Relaxed crystal structures

VO2 (Im-3m), relaxed in r2SCAN+U:
{"group": "Im-3m", "cell": {"a": 9.913}, "sites": [["V", "12d", 0.25, 0, 0.5], ["O", "24h", 0, 0.3576, 0.3576]]}

VO2 (P63/mmc), relaxed in r2SCAN+U:
{"group": "P6_3/mmc", "cell": {"a": 9.995, "c": 5.891}, "sites": [["V", "6h", 0.4435, 0.887, 0.25], ["O", "6g", 0.5, 0, 0], ["O", "6h", 0.2406, 0.4812, 0.25]]}

VO2 (P6122), relaxed in r2SCAN+U:
{"group": "P6_122", "cell": {"a": 8.061, "c": 7.757}, "sites": [["V", "6b", 0.234, 0.468, 0.25], ["O", "6a", 0.3246, 0, 0], ["O", "6b", 0.6147, 0.2294, 0.25]]}

VO2 (Imma), relaxed in r2SCAN+U:
{"group": "Imma", "cell": {"a": 9.743, "b": 5.774, "c": 10.102}, "sites": [["V", "8i", 0.1807, 0.25, 0.0887], ["O", "8f", 0.2341, 0, 0], ["O", "4e", 0, 0.25, 0.1012], ["O", "4c", 0.25, 0.25, 0.25]]}

VO2 (P-62c), relaxed in r2SCAN+U:
{"group": "P-62c", "cell": {"a": 10.298, "c": 3.792}, "sites": [["V", "6h", 0.1264, 0.5317, 0.25], ["O", "6h", 0.2032, 0.7203, 0.25], ["O", "6h", 0.4889, 0.0831, 0.25]]}
